Relaxed surfaces of LiP4Ga3Sn (R3m)

Miller indices refer to the conventional cell with roughly a = 3.8 Å, c = 45.1 Å. A slab's termination, or an adsorbate's site, needn't be the most stable one. Unless it was free, the lattice is the bulk crystal's, which may come from another functional.

A (0001) slab (3 Ga, 1 Li, 4 P and 1 Sn atoms), relaxed in r2SCAN+rVV10 with the first 4 atoms held:
9
Lattice="3.8416 0 0 -1.9208 3.3269 0 0 0 26.4863" pbc="T T F"
P 0 2.218 11.806
Ga 0 0 12.584
P 0 0 14.944
Ga 1.921 1.109 15.721
Li 0 0 7.375
P 1.921 1.109 8.505
Ga 0 2.218 9.494
P 1.921 1.109 18.032
Sn 0 2.218 19.375

A (11-20) slab (18 Ga, 6 Li, 24 P and 6 Sn atoms), relaxed in r2SCAN+rVV10:
54
Lattice="6.6539 0 0 2.218 15.069 0 0 0 23.8841" pbc="T T F"
P 4.581 10.925 6.798
P 2.289 4.776 6.93
P 6.747 7.869 6.92
P 4.333 1.378 7.177
Li 6.34 0.087 7.276
Sn 2.537 12.259 7.336
Ga 2.457 2.575 7.605
Ga 6.915 5.651 7.575
Ga 4.726 8.76 7.559
Sn 5.502 12.185 8.911
Li 3.239 0.031 8.99
P 1.006 1.425 9.043
Ga 5.425 2.299 9.023
Ga 3.274 5.458 8.976
Ga 7.711 8.573 8.958
P 7.757 10.94 8.986
P 5.482 4.663 9.094
P 3.285 7.821 9.097
P 2.176 4.689 10.939
P 6.629 7.821 10.936
P 4.431 10.939 10.94
Li 6.571 0.064 11.01
P 4.356 1.435 11.002
Ga 2.138 2.322 10.997
Ga 6.605 5.453 11.019
Ga 4.408 8.585 11.038
Sn 2.203 12.225 10.998
Ga 7.735 8.585 12.846
Li 3.244 0.064 12.874
P 1.029 1.435 12.882
Ga 5.465 2.322 12.887
P 5.502 4.689 12.945
Ga 3.278 5.453 12.865
P 3.302 7.821 12.948
P 7.757 10.939 12.944
Sn 5.53 12.225 12.886
P 4.332 1.425 14.841
P 2.155 4.663 14.79
P 6.612 7.821 14.787
Li 6.566 0.031 14.894
Ga 2.098 2.299 14.862
Ga 6.601 5.458 14.908
Ga 4.384 8.573 14.926
P 4.431 10.94 14.898
Sn 2.175 12.185 14.973
Ga 5.783 2.575 16.279
Ga 3.588 5.651 16.309
Ga 1.399 8.76 16.325
Sn 5.864 12.259 16.548
Li 3.013 0.087 16.608
P 1.006 1.378 16.707
P 5.616 4.776 16.954
P 3.42 7.869 16.964
P 7.908 10.925 17.086

A (0 1 -1 17) slab (30 Ga, 10 Li, 40 P and 10 Sn atoms), relaxed in r2SCAN+rVV10 with the first 36 atoms held:
90
Lattice="3.8416 0 0 0 48.2699 0 0 0 24.6794" pbc="T T F"
P 0 21.457 10.424
P 1.921 45.592 10.424
Ga 1.921 17.391 10.665
Sn 1.921 23.119 10.728
Ga 0 41.526 10.665
Sn 0 47.254 10.728
P 0 16.039 10.751
P 1.921 40.174 10.751
Li 1.921 3.37 10.886
Li 0 27.505 10.886
Ga 1.921 11.967 10.984
Ga 0 36.102 10.984
P 0 10.615 11.069
P 1.921 34.75 11.069
P 0 5.116 11.294
Ga 1.921 6.547 11.308
P 1.921 29.251 11.294
Ga 0 30.682 11.308
P 1.921 18.858 12.501
P 0 42.993 12.501
Ga 0 14.792 12.743
Ga 1.921 38.927 12.743
P 1.921 13.441 12.828
Sn 0 20.52 12.805
P 0 37.575 12.828
Sn 1.921 44.655 12.805
Li 0 0.772 12.964
Li 1.921 24.907 12.964
P 1.921 8.016 13.146
Ga 0 9.368 13.062
P 0 32.151 13.146
Ga 1.921 33.503 13.062
P 1.921 2.517 13.372
Ga 0 3.948 13.385
P 0 26.652 13.372
Ga 1.921 28.083 13.385
P 0 10.121 7.045
Ga 1.921 11.251 7.528
P 1.921 23.923 8.211
P 0 48.02 8.215
P 1.921 18.433 8.526
P 0 42.571 8.515
P 1.921 13.194 8.843
P 0 37.147 8.843
Sn 1.921 1.256 8.948
Li 0 6.061 8.943
Li 1.921 29.983 8.935
Sn 0 25.384 8.993
Ga 0 19.593 9.074
P 0 31.775 9.103
Ga 1.921 43.718 9.059
P 1.921 7.666 9.217
Ga 0 9.066 9.233
Ga 0 14.396 9.209
Ga 1.921 38.341 9.346
Ga 1.921 33.006 9.614
Li 1.921 47.233 13.878
P 0 16.162 14.617
P 1.921 40.31 14.655
P 1.921 35.036 14.831
P 0 10.881 14.86
Ga 1.921 12.252 14.932
Sn 1.921 17.814 14.901
Li 0 22.403 14.916
Ga 0 36.434 14.919
Sn 0 42.014 14.946
P 0 5.425 15.235
Ga 1.921 6.799 15.228
P 1.921 29.6 15.194
Ga 0 30.962 15.227
P 0 47.969 15.237
Ga 1.921 1.157 15.444
P 1.921 24.211 15.42
Li 0 45.468 15.412
Ga 0 25.62 15.569
Ga 0 9.237 16.497
Ga 1.921 33.406 16.471
Ga 0 3.634 16.73
Ga 1.921 27.991 16.862
P 1.921 13.35 16.957
Sn 0 15.016 17.011
Ga 1.921 22.583 17.045
P 0 37.429 16.984
Sn 1.921 39.113 17.037
Li 1.921 19.667 17.067
P 1.921 8.143 17.182
P 0 32.3 17.164
P 1.921 2.521 17.381
P 0 21.396 17.412
P 0 26.91 17.552

A (11-23) slab (18 Ga, 6 Li, 24 P and 6 Sn atoms), relaxed in r2SCAN+rVV10 with the first 20 atoms held:
54
Lattice="6.6539 0 0 -1.109 15.1909 0 0 0 25.3504" pbc="T T F"
Sn 5.545 11.906 10.589
Li 5.545 14.746 10.951
P 4.436 0.953 11.129
Ga 2.218 1.849 11.243
P 2.218 4.183 11.541
Ga 0 4.955 11.639
P 0 7.297 11.938
Ga 4.436 8.067 12.036
P 4.436 10.399 12.333
Sn 2.218 11.663 12.494
Li 2.218 14.503 12.856
P 1.109 0.71 13.034
Ga 5.545 1.606 13.149
P 5.545 3.941 13.446
Ga 3.327 4.712 13.545
P 3.327 7.054 13.843
Ga 1.109 7.824 13.941
P 1.109 10.156 14.238
Sn 5.545 11.421 14.4
Li 5.545 14.26 14.762
Li 6.403 0.224 7.31
P 4.384 1.424 7.325
P 2.33 4.816 7.544
Ga 2.502 2.55 7.909
P 0.125 7.888 7.927
Ga 0.288 5.601 8.265
P 4.617 10.982 8.282
Ga 4.759 8.708 8.663
Sn 2.519 12.166 8.939
Li 2.205 15.076 8.982
P 1.065 1.208 9.191
Ga 5.479 2.086 9.293
P 5.52 4.418 9.643
Ga 3.303 5.205 9.679
P 3.309 7.544 10.033
Ga 1.07 8.28 10.064
P 1.108 10.619 10.372
P 4.398 0.454 14.943
Ga 2.174 1.325 15.103
P 2.2 3.678 15.334
Ga -0.015 4.451 15.507
P -0.017 6.805 15.735
Ga 4.409 7.565 15.909
P 4.461 9.904 16.221
Sn 2.197 11.111 16.428
Ga 5.849 1.398 16.525
Li 1.948 14.007 16.466
P 1.073 0.154 16.798
Ga 3.637 4.477 16.957
Ga 1.436 7.576 17.364
P 5.668 3.508 17.454
P 3.465 6.603 17.856
Sn 5.795 11.033 18.133
P 1.257 9.639 18.347
